Relaxed surfaces of Ge4Se3S (Pmn21)

Miller indices refer to the conventional cell with roughly a = 11.3 Å, b = 5.7 Å, c = 5.7 Å. A slab's termination, or an adsorbate's site, needn't be the most stable one. Unless it was free, the lattice is the bulk crystal's, which may come from another functional.

A (100) slab (8 Ge, 2 S and 6 Se atoms), relaxed in r2SCAN with the first 8 atoms held:
16
Lattice="5.7285 0 0 0 5.7334 0 0 0 22.3439" pbc="T T F"
Ge 2.91 4.147 9.747
Ge 0.046 1.587 9.773
Se 2.62 1.55 9.76
Se 5.484 4.183 9.761
S 5.459 1.214 12.571
Ge 3.022 1.267 12.571
Se 2.631 4.441 12.571
Ge 0.018 4.544 12.571
Ge 2.905 1.154 7.139
Se 5.471 1.262 7.116
Ge 0.181 4.474 7.128
S 2.57 4.521 7.224
Ge 0.043 1.56 15.095
Se 2.584 1.542 15.229
Ge 2.919 4.096 15.199
Se 5.448 4.124 15.235

A (110) slab (16 Ge, 4 S and 12 Se atoms), relaxed in r2SCAN with the first 12 atoms held:
32
Lattice="5.7285 0 0 0 12.6188 0 0 0 23.8192" pbc="T T F"
Ge 0.046 5.638 10.502
Se 2.62 5.609 10.529
Se 5.484 11.812 10.736
Ge 2.91 11.808 10.775
S 2.595 1.85 11.715
Ge 0.158 1.826 11.762
Ge 3.022 7.985 12.057
S 5.459 7.961 12.105
Ge 0.046 10.621 13.044
Se 2.62 10.617 13.083
Ge 2.91 4.173 13.317
Se 5.484 4.202 13.291
Ge 3.053 10.527 7.018
S 5.463 10.507 7.172
Se 2.587 0.175 8.035
Ge 0.077 0.06 8.162
Se 5.467 6.776 8.19
Ge 2.961 6.82 8.276
Ge 5.698 9.186 9.186
Se 2.658 9.245 9.255
Ge 2.947 2.967 9.6
Se 5.468 3.082 9.551
Ge 0.083 6.844 14.219
Se 2.604 6.729 14.268
Ge 2.834 0.624 14.634
Se 5.522 0.566 14.565
Ge 0.097 2.991 15.544
Se 2.603 3.034 15.629
Ge 2.941 9.751 15.657
Se 5.451 9.636 15.785
S 2.598 11.922 16.648
Ge 0.189 11.902 16.801

A (310) slab (32 Ge, 8 S and 24 Se atoms), relaxed in r2SCAN with the first 24 atoms held:
64
Lattice="5.7285 0 0 0 20.5477 0 0 0 27.0753" pbc="T T F"
Ge 0.018 9.953 11.431
Se 2.631 9.867 11.487
Se 5.495 19.905 11.641
Ge 2.882 19.819 11.697
Ge 0.046 13.808 12.253
Se 2.62 13.784 12.285
Ge 2.91 3.277 12.421
Se 5.484 3.315 12.413
Ge 0.158 17.762 13.042
S 2.595 17.807 13.013
Ge 3.022 7.211 13.223
S 5.459 7.166 13.252
Ge 0.046 1.148 13.844
Se 2.62 1.11 13.852
Ge 2.91 11.165 14.011
Se 5.484 11.189 13.98
Se 2.631 5.068 14.623
Ge 0.018 5.154 14.567
Ge 2.882 15.02 14.834
Se 5.495 15.105 14.778
Ge 0.046 9.008 15.39
Se 2.62 8.985 15.421
Se 5.484 19.063 15.549
Ge 2.91 19.025 15.558
Ge 3.092 17.047 6.981
S 5.462 17.008 7.113
Se 5.485 0.386 7.614
Ge 2.98 0.435 7.742
Se 2.622 14.939 8.302
Ge 0.059 14.985 8.305
Se 5.508 4.228 8.441
Ge 3 4.183 8.481
Ge 5.712 18.746 8.938
Se 2.671 18.708 9.025
Se 5.435 8.172 9.247
Ge 3 8.17 9.343
S 2.666 2.033 9.647
Ge 0.15 2.027 9.716
Ge 3.091 12.144 10.209
S 5.44 12.095 10.319
Se 2.669 5.871 10.535
Ge 5.708 5.93 10.489
Ge 2.888 16.006 10.745
Se 5.52 16 10.742
Ge 0.146 12.948 16.304
S 2.618 13.009 16.303
Ge 3.009 2.412 16.519
S 5.523 2.401 16.602
Ge 0.107 16.753 16.837
Se 2.595 16.797 16.885
Ge 2.857 6.302 17.339
Se 5.539 6.343 17.299
Ge 0.14 0.217 17.675
Se 2.614 0.178 17.716
Se 5.536 10.188 17.987
Ge 2.834 10.124 18.07
Ge 0.126 4.022 18.52
Se 2.619 4.087 18.619
Ge 2.901 13.998 18.62
Se 5.468 14.071 18.697
S 2.594 8.03 19.237
Ge 0.251 7.994 19.346
Ge 0.103 11.93 20.008
Se 2.594 11.922 20.055

A (210) slab (24 Ge, 6 S and 18 Se atoms), relaxed in r2SCAN with the first 16 atoms held:
48
Lattice="5.7285 0 0 0 16.0577 0 0 0 23.7715" pbc="T T F"
Ge 2.91 0.665 10.98
Se 5.484 0.701 10.965
S 5.459 4.642 11.036
Ge 3.022 4.68 10.999
Ge 2.91 8.713 10.999
Se 5.484 8.729 10.964
Se 5.495 12.726 10.981
Ge 2.882 12.653 11.053
Ge 0.018 2.926 12.718
S 2.595 10.937 12.736
Se 2.631 2.852 12.79
Se 2.62 6.85 12.808
Ge 0.046 6.866 12.772
Ge 0.158 10.899 12.773
Ge 0.046 14.913 12.791
Se 2.62 14.878 12.807
Se 5.544 0.774 6.9
Se 5.508 4.822 6.894
Ge 3.167 8.862 6.924
Se 5.535 12.855 6.887
Ge 3.035 0.736 6.957
Ge 3.04 4.831 6.968
Ge 3.032 12.937 6.96
S 5.516 8.824 7.072
Ge 0.024 2.833 8.547
S 2.705 14.898 8.506
Se 2.715 2.819 8.619
Ge 0.021 6.937 8.577
Se 2.717 6.931 8.627
Ge 0.038 10.881 8.556
Se 2.72 10.89 8.6
Ge 0.192 14.885 8.569
Se 5.582 8.648 15.144
Ge 3.057 0.693 15.202
Ge 2.903 4.698 15.216
Se 5.584 4.689 15.171
Ge 2.885 8.642 15.194
Ge 2.888 12.746 15.224
Se 5.579 12.759 15.152
S 5.569 0.681 15.266
S 2.651 6.755 16.699
Ge 0.168 2.642 16.811
Ge 0.302 6.716 16.848
Ge 0.176 10.748 16.803
Ge 0.171 14.843 16.815
Se 2.67 2.723 16.885
Se 2.643 10.757 16.878
Se 2.679 14.804 16.871
